Relaxed structures from a DFT study of interstitial H at the coherent twin boundary on (111) in BN (F-43m)

They can include metastable forms and reference structures, such as a clean host or a free molecule. Learned potentials proposed many of the starting structures, and made any amorphous part.

A guest at one site (B192HN192, charge +1), relaxed in r2SCAN:
385
Lattice="7.6573 -4.4209 0 0 8.8419 0 0 0 33.382" pbc="T T T"
N 6.37 -2.21 1.531
N 2.55 -0.006 1.522
N 5.101 -0.004 1.545
N 7.652 -0.002 1.544
N 1.269 2.212 1.522
N 3.826 2.209 1.534
N 6.374 2.206 1.544
N 2.547 4.419 1.545
N 5.097 4.417 1.544
N 7.647 4.415 1.521
N 1.27 6.622 1.531
N 3.824 6.628 1.544
B 7.633 -2.94 1.997
B 2.559 1.478 1.996
B 1.27 8.081 1.997
B 3.83 -0.744 2.056
B 6.378 -0.738 2.061
B 5.101 1.467 2.061
B 7.649 1.469 2.06
B 1.271 3.689 2.056
B 3.821 3.684 2.061
B 6.368 3.677 2.055
B 2.55 5.892 2.061
B 5.097 5.889 2.06
N 7.647 -2.953 3.598
N 3.828 -0.741 3.633
N 6.384 -0.744 3.637
N 2.537 1.465 3.598
N 5.093 1.467 3.636
N 7.652 1.476 3.634
N 1.272 3.686 3.633
N 3.817 3.677 3.636
N 6.371 3.679 3.63
N 2.547 5.901 3.637
N 5.104 5.889 3.634
N 1.266 8.1 3.598
B 1.237 0.715 3.732
B 2.564 -1.471 4.161
B 5.109 -1.481 4.162
B 3.834 0.716 4.158
B 6.378 0.733 4.162
B 5.093 2.941 4.161
B 7.636 2.943 4.154
B 0.008 2.957 4.161
B 2.537 2.963 4.158
B 6.367 5.141 4.154
B 1.272 5.165 4.162
B 3.824 5.157 4.162
H 1.666 0.962 5.04
N 6.391 -3.684 5.719
N 2.551 -1.464 5.731
N 5.109 -1.475 5.724
N 3.823 0.734 5.731
N 6.383 0.738 5.724
N 0.007 2.942 5.731
N 2.548 2.944 5.731
N 5.103 2.946 5.724
N 1.277 5.162 5.724
N 3.83 5.159 5.724
N 0.005 7.377 5.719
N 1.303 0.752 5.948
B 3.835 -2.212 6.256
B 6.384 -2.21 6.256
B 2.595 -0.024 6.339
B 5.113 -0.002 6.256
B 3.831 2.212 6.259
B 6.38 2.211 6.253
B 1.277 2.259 6.339
B 0.002 4.428 6.256
B 2.554 4.429 6.256
B 5.104 4.42 6.253
B 7.637 4.409 6.275
B 1.278 6.634 6.256
N 3.835 -2.209 7.813
N 6.386 -2.209 7.812
N 0 0 7.824
N 5.112 0.001 7.813
N 3.832 2.212 7.814
N 6.384 2.214 7.809
N 0.004 4.427 7.813
N 2.556 4.427 7.813
N 5.109 4.422 7.809
N 1.28 6.635 7.812
N 2.577 -0.009 7.856
N 1.28 2.237 7.856
B 5.109 -2.947 8.345
B 6.387 -0.733 8.347
B 5.111 1.475 8.346
B 3.833 3.689 8.346
B 0.002 5.899 8.345
B 2.559 5.898 8.347
B 7.656 -2.94 8.362
B 3.846 -0.742 8.367
B 2.565 1.481 8.37
B 1.28 3.702 8.367
B 6.381 3.684 8.351
B 1.281 8.101 8.362
N 5.11 -2.946 9.911
N 1.28 -0.735 9.919
N 3.839 -0.738 9.923
N 6.387 -0.734 9.912
N 0.003 1.476 9.919
N 2.559 1.478 9.923
N 5.11 1.476 9.912
N 1.281 3.694 9.923
N 3.833 3.687 9.912
N 6.383 3.686 9.913
N 0.003 5.898 9.911
N 2.557 5.899 9.912
B 3.835 -2.21 10.447
B 6.384 -2.208 10.446
B 0.002 0.001 10.447
B 5.112 0.002 10.447
B 3.835 2.214 10.447
B 6.385 2.213 10.444
B 0.003 4.426 10.447
B 2.558 4.426 10.447
B 5.108 4.423 10.444
B 1.28 6.633 10.446
B 2.559 0.001 10.45
B 1.28 2.216 10.45
N 3.833 -2.209 11.997
N 6.384 -2.208 11.996
N 0.003 0.002 11.997
N 2.557 0.002 11.998
N 5.11 0.003 11.997
N 1.28 2.213 11.998
N 3.834 2.214 11.997
N 6.385 2.213 11.995
N 0.003 4.424 11.997
N 2.557 4.424 11.997
N 5.109 4.423 11.995
N 1.28 6.633 11.996
B 6.384 -3.682 12.523
B 2.556 -1.473 12.523
B 5.109 -1.471 12.523
B 1.28 0.739 12.524
B 3.833 0.739 12.523
B 6.385 0.74 12.524
B 5.109 2.95 12.523
B 0.003 2.95 12.523
B 2.557 2.95 12.523
B 1.28 5.16 12.523
B 3.833 5.16 12.524
B 0.003 7.37 12.523
N 6.384 -3.682 14.076
N 2.555 -1.472 14.076
N 5.108 -1.472 14.076
N 1.279 0.739 14.076
N 3.832 0.739 14.076
N 6.384 0.739 14.077
N 0.003 2.949 14.076
N 2.556 2.949 14.076
N 5.108 2.949 14.076
N 1.279 5.16 14.076
N 3.832 5.159 14.077
N 0.003 7.37 14.076
B 5.108 -2.946 14.601
B 1.279 -0.735 14.601
B 3.831 -0.735 14.601
B 6.384 -0.735 14.601
B 0.003 1.475 14.601
B 2.555 1.475 14.601
B 5.108 1.476 14.601
B 1.279 3.686 14.601
B 3.832 3.686 14.601
B 6.384 3.686 14.601
B 0.003 5.896 14.601
B 2.555 5.896 14.601
N 5.107 -2.946 16.156
N 1.278 -0.735 16.156
N 3.831 -0.735 16.156
N 6.383 -0.735 16.156
N 0.002 1.475 16.156
N 2.555 1.475 16.156
N 5.107 1.475 16.156
N 1.278 3.685 16.156
N 3.831 3.685 16.156
N 6.383 3.686 16.156
N 0.002 5.896 16.156
N 2.555 5.896 16.156
B 3.831 -2.209 16.679
B 6.383 -2.209 16.679
B 0.002 0.001 16.679
B 2.554 0.001 16.679
B 5.107 0.001 16.679
B 1.278 2.212 16.679
B 3.831 2.212 16.679
B 6.383 2.212 16.679
B 0.002 4.422 16.679
B 2.554 4.422 16.679
B 5.107 4.422 16.679
B 1.278 6.633 16.679
N 3.83 -2.21 18.237
N 6.382 -2.21 18.237
N 0.001 0.001 18.237
N 2.554 0.001 18.237
N 5.106 0.001 18.237
N 1.277 2.211 18.237
N 3.83 2.211 18.237
N 6.382 2.211 18.237
N 0.001 4.422 18.237
N 2.554 4.422 18.237
N 5.106 4.422 18.237
N 1.277 6.632 18.237
B 6.382 -3.683 18.758
B 2.553 -1.473 18.758
B 5.106 -1.473 18.758
B 1.277 0.738 18.758
B 3.83 0.738 18.758
B 6.382 0.738 18.758
B 0.001 2.948 18.758
B 2.553 2.948 18.758
B 5.106 2.948 18.758
B 1.277 5.159 18.758
B 3.83 5.158 18.758
B 0.001 7.369 18.758
N 6.381 -3.684 20.317
N 2.553 -1.473 20.317
N 5.105 -1.473 20.317
N 1.277 0.737 20.317
N 3.829 0.737 20.317
N 6.381 0.737 20.317
N 0 2.948 20.317
N 2.553 2.948 20.317
N 5.105 2.948 20.317
N 1.277 5.158 20.317
N 3.829 5.158 20.317
N 0 7.369 20.317
B 5.105 -2.947 20.837
B 1.276 -0.737 20.837
B 3.829 -0.737 20.837
B 6.381 -0.737 20.837
B 0 1.474 20.837
B 2.553 1.474 20.837
B 5.105 1.474 20.837
B 1.276 3.684 20.837
B 3.829 3.684 20.837
B 6.381 3.684 20.837
B 0 5.895 20.837
B 2.553 5.895 20.837
N 5.104 -2.947 22.399
N 1.276 -0.737 22.399
N 3.828 -0.737 22.399
N 6.381 -0.737 22.399
N -0.001 1.473 22.399
N 2.552 1.473 22.399
N 5.104 1.473 22.399
N 1.276 3.684 22.399
N 3.828 3.684 22.399
N 6.381 3.684 22.399
N -0.001 5.894 22.399
N 2.552 5.894 22.399
B 7.657 -4.421 22.916
B 3.828 -2.211 22.916
B 6.38 -2.211 22.916
B 2.552 0 22.916
B 5.104 0 22.916
B 7.657 0 22.916
B 1.275 2.21 22.916
B 3.828 2.21 22.916
B 6.38 2.21 22.916
B 2.552 4.421 22.916
B 5.104 4.421 22.916
B 1.275 6.631 22.916
N 6.38 -2.211 24.48
N 2.551 -0.001 24.48
N 5.103 -0.001 24.48
N 7.656 -0.001 24.48
N 1.275 2.21 24.48
N 3.827 2.21 24.48
N 6.38 2.21 24.48
N 2.551 4.42 24.48
N 5.103 4.42 24.48
N 7.656 4.42 24.48
N 1.275 6.631 24.48
N 3.827 6.631 24.48
B 5.103 -1.474 25
B 7.656 -1.474 25
B 1.275 0.736 25
B 3.827 0.736 25
B 6.379 0.736 25
B 2.551 2.946 25
B 5.103 2.946 25
B 7.656 2.946 25
B 1.275 5.157 25
B 3.827 5.157 25
B 6.379 5.157 25
B 2.551 7.367 25
N 5.102 -1.475 26.58
N 7.655 -1.475 26.58
N 1.274 0.736 26.579
N 3.826 0.736 26.58
N 6.379 0.736 26.58
N 2.55 2.946 26.58
N 5.102 2.946 26.58
N 7.655 2.946 26.58
N 1.274 5.156 26.58
N 3.826 5.156 26.58
N 6.379 5.157 26.58
N 2.55 7.367 26.58
B 6.378 -2.212 27.096
B 2.55 -0.001 27.096
B 5.102 -0.001 27.096
B 7.655 -0.001 27.096
B 1.274 2.209 27.096
B 3.826 2.209 27.096
B 6.379 2.209 27.096
B 2.55 4.419 27.096
B 5.102 4.42 27.096
B 7.655 4.42 27.096
B 1.274 6.63 27.096
B 3.826 6.63 27.096
N 6.377 -2.212 28.664
N 2.549 -0.002 28.664
N 5.101 -0.002 28.664
N 7.654 -0.002 28.664
N 1.273 2.209 28.664
N 3.826 2.209 28.664
N 6.378 2.209 28.664
N 2.549 4.419 28.664
N 5.102 4.419 28.664
N 7.654 4.419 28.664
N 1.273 6.629 28.664
N 3.825 6.63 28.664
B 7.653 -2.949 29.176
B 3.825 -0.739 29.176
B 6.377 -0.738 29.177
B 2.549 1.472 29.176
B 5.102 1.472 29.177
B 7.654 1.471 29.177
B 1.273 3.682 29.176
B 3.825 3.682 29.177
B 6.377 3.682 29.177
B 2.549 5.892 29.177
B 5.101 5.893 29.177
B 1.273 8.103 29.176
N 7.652 -2.949 30.747
N 3.824 -0.739 30.748
N 6.376 -0.739 30.749
N 2.549 1.472 30.748
N 5.101 1.472 30.749
N 7.653 1.47 30.749
N 1.272 3.682 30.748
N 3.825 3.682 30.749
N 6.377 3.682 30.748
N 2.548 5.891 30.749
N 5.1 5.893 30.749
N 1.272 8.102 30.747
B 5.099 -1.475 31.259
B 7.652 -1.475 31.258
B 1.272 0.734 31.256
B 3.826 0.735 31.258
B 6.377 0.734 31.261
B 2.549 2.946 31.258
B 5.101 2.945 31.26
B 7.652 2.943 31.258
B 1.272 5.154 31.259
B 3.824 5.155 31.261
B 6.375 5.156 31.258
B 2.548 7.364 31.258
N 5.098 -1.475 32.834
N 7.65 -1.475 32.831
N 1.271 0.734 32.828
N 3.826 0.735 32.832
N 6.376 0.734 32.837
N 2.549 2.946 32.832
N 5.101 2.945 32.835
N 7.651 2.942 32.831
N 1.271 5.153 32.834
N 3.823 5.155 32.837
N 6.373 5.156 32.831
N 2.548 7.363 32.831
B 6.371 -2.211 33.338
B 2.551 -0.005 33.331
B 5.101 -0.003 33.348
B 7.651 -0.002 33.348
B 1.271 2.212 33.331
B 3.827 2.21 33.339
B 6.375 2.206 33.348
B 2.548 4.419 33.348
B 5.098 4.418 33.348
B 7.648 4.416 33.331
B 1.271 6.623 33.338
B 3.824 6.628 33.348

A guest at one site (B192HN192, charge +1), relaxed in r2SCAN:
385
Lattice="7.6573 -4.4209 0 0 8.8419 0 0 0 33.382" pbc="T T T"
N 6.374 -2.212 1.533
N 2.549 -0.002 1.534
N 5.1 -0.003 1.539
N 7.652 -0.005 1.536
N 1.272 2.209 1.534
N 3.825 2.209 1.537
N 6.375 2.205 1.533
N 2.547 4.418 1.539
N 5.097 4.419 1.533
N 7.652 4.418 1.53
N 1.271 6.626 1.533
N 3.821 6.63 1.536
B 7.651 -2.946 2.033
B 6.375 -0.739 2.05
B 2.551 1.473 2.041
B 7.652 1.465 2.04
B 6.372 3.679 2.033
B 2.547 5.891 2.05
B 5.095 5.895 2.04
B 1.274 8.1 2.033
B 3.825 -0.74 2.05
B 5.099 1.47 2.05
B 1.271 3.683 2.05
B 3.822 3.681 2.05
N 7.65 -2.946 3.607
N 3.824 -0.74 3.629
N 6.376 -0.739 3.628
N 2.55 1.473 3.619
N 5.097 1.47 3.628
N 7.651 1.464 3.616
N 1.27 3.683 3.629
N 3.821 3.68 3.628
N 6.371 3.679 3.606
N 2.547 5.892 3.628
N 5.093 5.895 3.616
N 1.273 8.099 3.607
B 5.101 -1.474 4.145
B 7.652 -1.469 4.14
B 1.282 0.741 4.081
B 3.824 0.731 4.145
B 6.372 0.733 4.144
B 2.545 2.947 4.145
B 5.092 2.94 4.139
B 7.651 2.923 4.082
B 1.274 5.156 4.145
B 3.82 5.153 4.144
B 6.356 5.165 4.082
B 2.553 7.362 4.14
N 5.107 -1.481 5.721
N 7.653 -1.472 5.718
N 1.26 0.728 5.682
N 3.817 0.73 5.72
N 6.376 0.739 5.718
N 2.541 2.941 5.72
N 5.095 2.942 5.715
N 7.647 2.942 5.683
N 1.271 5.164 5.721
N 3.828 5.153 5.718
N 6.37 5.152 5.683
N 2.551 7.364 5.718
B 7.617 4.398 5.822
B 6.388 -2.201 6.245
B 2.558 -0.02 6.242
B 5.102 -0.003 6.245
B 7.653 0.008 6.246
B 1.261 2.226 6.242
B 3.817 2.204 6.246
B 6.36 2.206 6.238
B 2.548 4.421 6.245
B 5.09 4.405 6.238
B 1.288 6.634 6.245
B 3.833 6.625 6.246
H 0.409 0.235 7.121
N 3.832 -2.211 7.808
N 6.388 -2.215 7.815
N 2.547 -0.002 7.816
N 5.106 0.001 7.807
N 1.271 2.208 7.816
N 3.827 2.21 7.807
N 6.386 2.219 7.802
N 0.001 4.425 7.808
N 2.554 4.422 7.807
N 5.114 4.422 7.802
N 1.275 6.641 7.815
N 0.028 0.017 8.021
B 5.107 -2.945 8.344
B 3.836 -0.737 8.344
B 6.382 -0.73 8.344
B 2.556 1.476 8.349
B 5.104 1.474 8.341
B 1.279 3.692 8.344
B 3.828 3.684 8.341
B 0.003 5.897 8.344
B 2.558 5.893 8.344
B 1.318 -0.761 8.427
B 0 1.522 8.427
B 6.362 3.673 8.359
N 5.11 -2.945 9.914
N 3.836 -0.734 9.913
N 6.384 -0.731 9.913
N 2.555 1.476 9.917
N 5.109 1.477 9.909
N 1.282 3.689 9.913
N 3.833 3.687 9.909
N 6.382 3.685 9.922
N 0.004 5.899 9.914
N 2.558 5.895 9.913
N 1.298 -0.745 9.956
N 0.004 1.498 9.956
B 3.834 -2.208 10.445
B 5.11 0.004 10.444
B 3.834 2.214 10.444
B 6.384 2.21 10.449
B 0.004 4.425 10.445
B 2.558 4.424 10.444
B 5.106 4.425 10.449
B 6.379 -2.198 10.462
B 0.006 0.004 10.471
B 2.568 0.003 10.463
B 1.286 2.223 10.463
B 1.285 6.624 10.462
N 3.832 -2.207 11.998
N 6.381 -2.204 12.006
N 0.004 0.003 12.008
N 2.562 0.005 12.007
N 5.109 0.004 11.998
N 1.284 2.217 12.007
N 3.834 2.214 11.997
N 6.385 2.212 11.999
N 0.004 4.423 11.998
N 2.558 4.423 11.998
N 5.108 4.424 11.999
N 1.281 6.629 12.006
B 6.382 -3.68 12.532
B 2.558 -1.472 12.531
B 5.107 -1.469 12.53
B 1.284 0.741 12.533
B 3.836 0.741 12.53
B 6.385 0.739 12.527
B 0.004 2.952 12.531
B 2.559 2.952 12.53
B 5.109 2.95 12.527
B 1.281 5.158 12.53
B 3.832 5.161 12.527
B 0.004 7.368 12.532
N 6.384 -3.681 14.081
N 2.556 -1.471 14.081
N 5.107 -1.47 14.081
N 1.28 0.74 14.082
N 3.834 0.74 14.081
N 6.385 0.739 14.079
N 0.004 2.95 14.081
N 2.558 2.95 14.081
N 5.109 2.95 14.079
N 1.28 5.158 14.081
N 3.832 5.161 14.079
N 0.003 7.37 14.081
B 5.107 -2.944 14.607
B 1.28 -0.735 14.607
B 3.832 -0.734 14.608
B 6.384 -0.734 14.607
B 0.003 1.477 14.607
B 2.557 1.477 14.608
B 5.109 1.476 14.607
B 1.28 3.686 14.608
B 3.833 3.687 14.607
B 6.384 3.686 14.607
B 0.003 5.896 14.607
B 2.556 5.896 14.607
N 5.107 -2.945 16.16
N 1.279 -0.735 16.16
N 3.831 -0.734 16.161
N 6.384 -0.735 16.16
N 0.003 1.476 16.16
N 2.556 1.476 16.16
N 5.108 1.476 16.16
N 1.279 3.686 16.161
N 3.832 3.686 16.16
N 6.384 3.686 16.16
N 0.003 5.896 16.16
N 2.555 5.896 16.16
B 3.831 -2.208 16.685
B 6.383 -2.208 16.685
B 0.003 0.002 16.685
B 2.555 0.002 16.685
B 5.107 0.002 16.685
B 1.279 2.212 16.685
B 3.832 2.213 16.685
B 6.384 2.212 16.685
B 0.003 4.423 16.685
B 2.555 4.423 16.685
B 5.107 4.423 16.685
B 1.279 6.633 16.685
N 3.831 -2.209 18.24
N 6.383 -2.209 18.24
N 0.002 0.002 18.24
N 2.554 0.002 18.24
N 5.107 0.002 18.24
N 1.278 2.212 18.24
N 3.831 2.212 18.24
N 6.383 2.212 18.24
N 0.002 4.422 18.24
N 2.554 4.422 18.24
N 5.107 4.423 18.24
N 1.278 6.633 18.24
B 6.383 -3.683 18.763
B 2.554 -1.472 18.763
B 5.107 -1.472 18.763
B 1.278 0.738 18.763
B 3.83 0.738 18.763
B 6.383 0.738 18.763
B 0.002 2.949 18.763
B 2.554 2.949 18.763
B 5.107 2.949 18.763
B 1.278 5.159 18.763
B 3.83 5.159 18.763
B 0.002 7.37 18.763
N 6.382 -3.683 20.321
N 2.553 -1.473 20.321
N 5.106 -1.473 20.321
N 1.277 0.738 20.321
N 3.83 0.738 20.321
N 6.382 0.738 20.321
N 0.001 2.948 20.321
N 2.553 2.948 20.321
N 5.106 2.948 20.321
N 1.277 5.159 20.321
N 3.83 5.159 20.321
N 0.001 7.369 20.321
B 5.106 -2.946 20.842
B 1.277 -0.736 20.842
B 3.829 -0.736 20.842
B 6.382 -0.736 20.842
B 0.001 1.475 20.842
B 2.553 1.475 20.842
B 5.106 1.475 20.842
B 1.277 3.685 20.842
B 3.829 3.685 20.842
B 6.382 3.685 20.842
B 0.001 5.895 20.842
B 2.553 5.895 20.842
N 5.105 -2.947 22.401
N 1.276 -0.736 22.401
N 3.829 -0.736 22.401
N 6.381 -0.736 22.401
N 0 1.474 22.401
N 2.553 1.474 22.401
N 5.105 1.474 22.401
N 1.276 3.685 22.401
N 3.829 3.685 22.401
N 6.381 3.685 22.401
N 0 5.895 22.401
N 2.553 5.895 22.401
B 3.829 -2.21 22.921
B 6.381 -2.21 22.921
B 0 0 22.921
B 2.552 0 22.921
B 5.105 0 22.921
B 1.276 2.211 22.921
B 3.829 2.211 22.921
B 6.381 2.211 22.921
B 0 4.421 22.921
B 2.552 4.421 22.921
B 5.105 4.421 22.921
B 1.276 6.632 22.921
N 7.656 -4.421 24.482
N 3.828 -2.211 24.482
N 6.38 -2.211 24.482
N 2.552 0 24.482
N 5.104 0 24.482
N 7.656 0 24.482
N 1.275 2.21 24.482
N 3.828 2.21 24.482
N 6.38 2.21 24.482
N 2.552 4.421 24.482
N 5.104 4.421 24.482
N 1.275 6.631 24.482
B 6.38 -3.684 25.004
B 2.551 -1.474 25.004
B 5.104 -1.474 25.004
B 7.656 -1.474 25.004
B 1.275 0.737 25.004
B 3.828 0.737 25.004
B 6.38 0.737 25.004
B 2.551 2.947 25.004
B 5.104 2.947 25.004
B 7.656 2.947 25.004
B 1.275 5.158 25.004
B 3.828 5.158 25.004
N 5.103 -1.474 26.581
N 7.655 -1.474 26.581
N 1.274 0.736 26.581
N 3.827 0.736 26.581
N 6.379 0.736 26.581
N 2.551 2.947 26.581
N 5.103 2.947 26.581
N 7.655 2.947 26.581
N 1.274 5.157 26.581
N 3.827 5.157 26.581
N 6.379 5.157 26.581
N 2.551 7.368 26.581
B 6.379 -2.211 27.1
B 2.55 -0.001 27.1
B 5.103 -0.001 27.1
B 7.655 -0.001 27.1
B 1.274 2.21 27.1
B 3.827 2.21 27.1
B 6.379 2.21 27.1
B 2.55 4.42 27.1
B 5.103 4.42 27.1
B 7.655 4.42 27.1
B 1.274 6.631 27.1
B 3.827 6.631 27.1
N 6.378 -2.212 28.665
N 2.55 -0.001 28.665
N 5.102 -0.001 28.665
N 7.655 -0.001 28.665
N 1.274 2.209 28.665
N 3.826 2.209 28.665
N 6.378 2.209 28.665
N 2.55 4.42 28.665
N 5.102 4.42 28.665
N 7.655 4.42 28.665
N 1.273 6.63 28.665
N 3.826 6.63 28.665
B 7.654 -2.949 29.179
B 3.826 -0.738 29.18
B 6.378 -0.738 29.179
B 2.55 1.472 29.18
B 5.102 1.472 29.18
B 7.654 1.472 29.18
B 1.273 3.683 29.18
B 3.826 3.683 29.18
B 6.378 3.683 29.179
B 2.549 5.893 29.179
B 5.102 5.893 29.18
B 1.273 8.104 29.179
N 7.654 -2.949 30.748
N 3.825 -0.738 30.749
N 6.377 -0.739 30.749
N 2.549 1.472 30.749
N 5.101 1.472 30.749
N 7.654 1.472 30.749
N 1.273 3.682 30.749
N 3.825 3.683 30.749
N 6.377 3.682 30.748
N 2.549 5.893 30.749
N 5.101 5.893 30.749
N 1.273 8.103 30.748
B 5.101 -1.475 31.261
B 7.653 -1.476 31.261
B 1.273 0.735 31.261
B 3.825 0.735 31.261
B 6.377 0.734 31.261
B 2.549 2.946 31.261
B 5.101 2.945 31.261
B 7.653 2.945 31.26
B 1.272 5.155 31.261
B 3.824 5.156 31.261
B 6.377 5.156 31.26
B 2.549 7.367 31.261
N 5.1 -1.475 32.833
N 7.653 -1.476 32.832
N 1.272 0.735 32.832
N 3.825 0.735 32.833
N 6.376 0.734 32.833
N 2.549 2.946 32.833
N 5.1 2.945 32.832
N 7.653 2.944 32.832
N 1.272 5.155 32.833
N 3.823 5.156 32.833
N 6.376 5.156 32.832
N 2.548 7.366 32.832
B 6.375 -2.212 33.342
B 2.549 -0.002 33.342
B 5.1 -0.002 33.345
B 7.653 -0.004 33.344
B 1.273 2.209 33.342
B 3.825 2.209 33.344
B 6.376 2.207 33.342
B 2.548 4.419 33.345
B 5.098 4.419 33.342
B 7.653 4.419 33.34
B 1.272 6.628 33.342
B 3.823 6.63 33.344
